Relaxed structures: Cmcm TiSi2(001) on I41/a SrZnF4(101)

3 cells of TiSi2(001) on 2 of SrZnF4(101), with [1-10] along [11-1]; the film is strained by −0.6% and −2.3% in the plane and +1.0% along its normal. The learned potential PET-MAD placed the film on the substrate, for up to three pairs of terminations. DFT then relaxed up to 6 Å on each side of the interface, with the rest of the substrate held and the rest of the film rigid, and the same atoms of each slab alone.

The interface (64 F, 42 Si, 16 Sr, 21 Ti and 16 Zn atoms), relaxed in r2SCAN+rVV10:
159
Lattice="-2.7133 6.3808 0 -8.14 -6.3808 0 0 0 44.8" pbc="T T F"
F -6.455 0.715 6.707
F -1.028 0.715 6.707
Zn -8.2 -4.256 7.484
F -6.863 -2.744 7.469
Zn -5.486 2.124 7.484
F -4.15 3.637 7.469
F -9.363 -2.718 7.709
F -3.937 -2.718 7.709
Sr -7.962 -0.663 8.081
Sr -2.536 -0.663 8.081
F -6.705 -5.169 8.345
F -3.992 1.212 8.345
Sr -5.473 -3.245 9.438
F -6.618 1.173 9.351
F -1.191 1.173 9.351
Sr -2.76 3.136 9.438
F -9.835 -1.005 9.874
F -4.408 -1.005 9.874
F -7.15 -1.618 10.225
F -4.437 4.763 10.225
Zn -8.051 -5.922 10.644
Zn -5.338 0.459 10.644
F -6.816 -4.5 11.067
F -4.102 1.881 11.067
F -6.803 3.1 11.488
F -1.376 3.1 11.488
Zn -8.14 -2.002 11.848
Zn -2.713 -2.002 11.848
F -6.336 0.285 12.282
F -0.91 0.285 12.282
F -9.05 -0.514 12.657
F -3.623 -0.514 12.657
F -6.774 -2.522 13.097
Sr -8.14 1.766 13.075
Sr -2.713 1.766 13.075
F -4.061 3.859 13.097
F -9.505 -2.941 14.281
F -4.079 -2.941 14.281
Sr -5.427 -0.848 14.303
Sr -2.713 5.533 14.303
F -7.23 -4.949 14.722
F -4.517 1.431 14.722
F -7.23 0.633 15.097
F -1.804 0.633 15.097
Zn -8.14 -3.461 15.531
Zn -5.427 2.919 15.531
F -6.774 -2.167 15.928
F -4.061 4.214 15.928
F -9.505 -0.988 16.362
F -4.079 -0.988 16.362
Zn -8.14 0.306 16.759
Zn -2.713 0.306 16.759
F -9.05 -3.788 17.194
F -6.337 2.593 17.194
F -6.337 -4.587 17.569
F -3.623 1.794 17.569
Sr -5.427 -2.308 17.987
F -6.774 -0.215 18.009
F -1.348 -0.214 18.009
Sr -2.713 4.073 17.987
Sr -8.14 -4.921 19.215
F -9.505 -0.633 19.193
F -4.079 -0.633 19.193
Sr -5.427 1.46 19.215
F -7.23 -2.642 19.633
F -4.517 3.739 19.633
F -4.517 -3.441 20.009
F -1.804 2.94 20.009
Zn -8.089 -1.117 20.39
Zn -2.691 -1.122 20.424
F -1.274 0.121 20.843
F -6.763 0.186 20.888
F -3.911 1.279 21.139
F -6.731 -5.151 21.15
Zn -5.299 -3.99 21.716
Zn -2.67 2.641 21.71
F -8.972 -1.644 22.014
F -3.327 -1.319 22.249
F -6.018 -2.274 22.295
F -3.526 4.142 22.561
F -6.382 2.174 22.708
Sr -10.711 -0.035 22.818
Sr -5.22 0.04 22.854
F -1.313 2.062 23.067
F -6.279 -4.758 23.639
F -3.764 1.837 23.742
Sr -7.706 -2.676 23.944
F -7.145 -0.383 24.096
Sr -5.378 3.699 24.175
F -9.604 -1.107 24.631
Zn -2.321 1.73 25.031
F -2.283 -0.306 25.056
F -5.01 -2.371 25.151
Zn -8.476 0.466 25.216
F -8.243 -4.73 25.282
F -5.439 1.018 25.597
Ti -5.102 -2.332 27.137
Si -4.987 0.298 27.081
Ti -7.87 -4.578 27.24
Si -7.746 -1.875 27.178
Ti -2.454 -0.344 27.238
Si -2.552 2.586 27.203
Si -8.038 1.318 27.333
Si -2.576 5.449 27.301
Si -5.174 3.461 27.355
Si -6.835 -3.006 29.003
Ti -9.514 -2.387 29.047
Si -4.145 -0.889 29.048
Ti -6.758 -0.259 29.018
Si -9.384 0.249 28.996
Si -1.478 1.258 28.959
Si -6.644 2.41 28.962
Ti -4.108 1.845 29.087
Si -3.967 4.564 29.089
Ti -7.852 -4.557 30.822
Si -7.782 -1.789 30.832
Si -7.99 1.302 30.817
Si -2.366 2.451 30.837
Ti -5.138 -2.432 30.853
Ti -2.426 -0.295 30.866
Si -5.086 0.325 30.851
Si -5.3 3.431 30.856
Si -2.561 5.574 30.864
Si -6.854 -3.024 32.642
Ti -9.52 -2.374 32.642
Si -4.141 -0.897 32.642
Ti -6.807 -0.247 32.642
Si -9.372 0.262 32.641
Si -1.428 1.23 32.642
Ti -4.093 1.88 32.642
Si -6.659 2.389 32.641
Si -3.945 4.516 32.641
Ti -7.842 -4.573 34.396
Ti -5.129 -2.446 34.396
Si -7.813 -1.768 34.412
Ti -2.416 -0.319 34.396
Si -5.1 0.359 34.412
Si -7.995 1.309 34.413
Si -2.386 2.486 34.412
Si -5.282 3.436 34.413
Si -2.568 5.563 34.413
Si -6.865 -3.018 36.192
Ti -9.512 -2.39 36.2
Si -4.152 -0.891 36.192
Ti -6.798 -0.263 36.2
Si -9.366 0.265 36.24
Si -1.439 1.236 36.192
Ti -4.085 1.864 36.2
Si -6.652 2.392 36.24
Si -3.939 4.519 36.24
Ti -7.852 -4.564 37.92
Ti -5.138 -2.437 37.92
Ti -2.425 -0.31 37.92
Si -7.969 1.291 37.975
Si -5.256 3.418 37.975
Si -2.543 5.545 37.975
Si -7.72 -1.918 38.107
Si -5.007 0.209 38.107
Si -2.294 2.336 38.107

The strained slab of Cmcm TiSi2(001) alone (42 Si and 21 Ti atoms), relaxed in r2SCAN+rVV10:
63
Lattice="-2.7133 6.3808 0 -8.14 -6.3808 0 0 0 24" pbc="T T F"
Si -7.723 -1.92 6.516
Si -5.009 0.207 6.516
Si -2.296 2.334 6.516
Si -7.978 1.286 6.61
Si -5.264 3.413 6.61
Si -2.551 5.54 6.61
Ti -7.857 -4.566 6.685
Ti -5.143 -2.439 6.685
Ti -2.43 -0.312 6.685
Si -9.361 0.242 8.339
Si -6.648 2.369 8.339
Si -3.935 4.496 8.339
Si -6.864 -3.028 8.41
Ti -9.504 -2.413 8.398
Si -4.15 -0.901 8.41
Ti -6.791 -0.286 8.398
Si -1.437 1.226 8.41
Ti -4.077 1.84 8.398
Ti -7.849 -4.572 10.216
Ti -5.136 -2.446 10.216
Si -7.802 -1.797 10.204
Ti -2.422 -0.319 10.216
Si -5.088 0.33 10.204
Si -7.99 1.288 10.186
Si -2.375 2.457 10.204
Si -5.277 3.415 10.186
Si -2.564 5.542 10.186
Si -6.855 -3.037 12.002
Ti -9.521 -2.386 12.003
Si -4.141 -0.91 12.002
Ti -6.807 -0.259 12.003
Si -9.373 0.25 12.002
Si -1.428 1.217 12.002
Ti -4.094 1.867 12.003
Si -6.659 2.377 12.002
Si -3.946 4.503 12.002
Ti -7.843 -4.585 13.756
Ti -5.129 -2.458 13.756
Si -7.814 -1.781 13.773
Ti -2.416 -0.331 13.756
Si -5.1 0.346 13.773
Si -7.996 1.297 13.773
Si -2.387 2.473 13.773
Si -5.282 3.423 13.773
Si -2.569 5.55 13.773
Si -6.866 -3.03 15.552
Ti -9.512 -2.402 15.56
Si -4.152 -0.904 15.552
Ti -6.799 -0.275 15.56
Si -9.366 0.253 15.601
Si -1.439 1.223 15.552
Ti -4.086 1.852 15.56
Si -6.653 2.38 15.601
Si -3.939 4.507 15.601
Ti -7.852 -4.576 17.281
Ti -5.139 -2.449 17.281
Ti -2.426 -0.322 17.281
Si -7.97 1.278 17.336
Si -5.257 3.405 17.336
Si -2.543 5.532 17.336
Si -7.721 -1.931 17.467
Si -5.008 0.196 17.467
Si -2.294 2.323 17.467
